Relaxed structures from a DFT study of these cases:
- an inhibitor layer of methoxytrimethylsilane (bound by SiMe3(OMe) + H* → SiC3H9* + CH4O) on amorphous HfO2 with 6.7 OH per nm²
- a full inhibitor layer of methoxytrimethylsilane (bound by SiMe3(OMe) + H* → SiC3H9* + CH4O) on amorphous HfO2 with 6.7 OH per nm²

They can include metastable forms and reference structures, such as a clean host or a free molecule. Learned potentials proposed many of the starting structures, and made any amorphous part.

A slab (C6H30Hf28O63Si2), relaxed in r2SCAN+rVV10 with the first 49 atoms held:
129
Lattice="11.0452 0 0 -0.3012 10.8186 0 0 0 30" pbc="T T F"
H 3.936 6.808 6
O 4.147 7.473 6.655
H 0.503 1.544 7.021
H 2.618 3.776 7.005
O 1.034 0.885 7.479
O 1.971 3.436 7.627
H 6.892 8.544 7.691
O 1.544 9.102 7.87
O 9.528 8.735 8.066
Hf 3.057 7.979 8.209
H 4.377 10.627 8.22
O 2.018 6.307 8.3
O 4.565 9.685 8.312
O 6.901 8.257 8.61
Hf -0.088 9.996 8.559
O 10.165 4.413 8.75
Hf 2.333 1.742 8.914
O 4.261 1.958 8.916
Hf 1.026 4.792 8.981
H 6.879 6.044 8.958
O 9.872 0.572 9.287
O 6.962 5.309 9.578
O 7.571 2.533 9.751
Hf 8.725 8.243 9.782
O 1.72 0.124 9.932
Hf 5.617 9.168 10.042
O 1.548 3.061 10.13
Hf 8.717 4.309 10.109
O 3.958 7.954 10.117
Hf 5.618 2.347 10.356
O 9.403 6.454 10.389
O 10.53 9.066 10.431
O 5.564 0.263 10.567
Hf 8.797 1.012 10.78
O 7.66 9.826 10.836
O 0.983 5.385 10.872
O 5.046 4.194 10.951
O 6.887 7.56 10.973
O 9.74 2.813 11.216
Hf 6.206 5.764 11.69
O 1.466 8.172 11.661
Hf 0.733 10.249 11.7
Hf -0.152 6.857 11.828
Hf 0.517 3.438 11.92
O 7.726 4.499 11.956
O 4.279 2.079 12.061
O 6.846 1.814 12.203
Hf 3.387 7.977 12.179
O 5.192 9.052 12.168
O 9.964 0.175 12.262
O 0.994 1.49 12.348
O 4.182 6.12 12.352
O 2.787 10.186 12.549
Hf 5.162 0.299 12.631
O 10.289 5.043 12.597
Hf 7.387 8.703 12.741
Hf 4.046 3.959 12.823
O 9.407 8.103 12.789
O 2.079 3.981 13.153
O 6.751 6.895 13.472
O 6.705 10.469 13.477
Hf 7.49 3.148 13.593
O 5.809 4.308 13.621
O 0.445 9.912 13.73
O 0.378 6.884 13.919
Hf 10.788 1.071 13.994
O -0.057 3.163 14.213
O 3.001 8.109 14.238
O 8.864 1.746 14.276
O 4.467 0.059 14.53
Hf 10.229 5.162 14.581
Hf 10.147 8.611 14.749
O 8.288 4.709 14.823
O 7.944 8.776 14.836
Hf 2.249 10.082 14.755
O 3.884 2.802 14.921
O 6.546 1.889 15.037
H 5.792 4.89 14.976
Hf 7.901 0.151 15.139
O 1.563 1.233 15.077
Hf 1.873 3.341 15.118
O 3.216 5.222 15.117
Hf 7.431 6.711 15.371
Hf 1.908 6.818 15.37
O 9.622 10.533 15.397
O 9.465 6.852 15.626
O 0.756 5.05 15.812
O 5.877 5.344 15.896
O 0.989 8.634 15.867
Hf 4.871 1.408 15.969
O 3.095 10.753 16.695
O 6.213 10.797 16.694
Hf 4.18 4.818 16.893
O 6.648 7.707 16.937
H 6.087 9.881 16.998
O 2.499 3.498 17.182
O 2.964 6.603 17.179
H 10.463 2.807 17.253
H 2.771 0.028 17.418
H 0.31 1.293 17.45
O 5.083 2.904 17.467
H 6.072 7.197 17.516
C 0.043 2.231 17.945
H 5.849 3.012 18.036
H 3.008 7.138 17.974
Si 1.536 3.206 18.506
H 0.473 5.43 18.525
O 4.88 5.46 18.644
H 10.465 1.986 18.81
H 4.472 8.488 19.114
H 2.863 1.259 19.336
C 0.998 4.82 19.264
H 7.348 7.218 19.454
H 1.854 5.393 19.63
C 2.538 2.224 19.736
H 3.439 2.776 20.015
Si 5.129 6.262 20.044
H 3.114 7.753 19.996
C 4.2 7.894 19.994
H 0.327 4.648 20.111
H 7.514 5.653 20.253
C 6.952 6.591 20.257
H 1.966 2.03 20.647
H 4.433 8.503 20.872
H 7.155 7.093 21.207
H 3.441 5.04 21.414
H 5.031 4.286 21.541
C 4.511 5.246 21.486
H 4.684 5.768 22.431
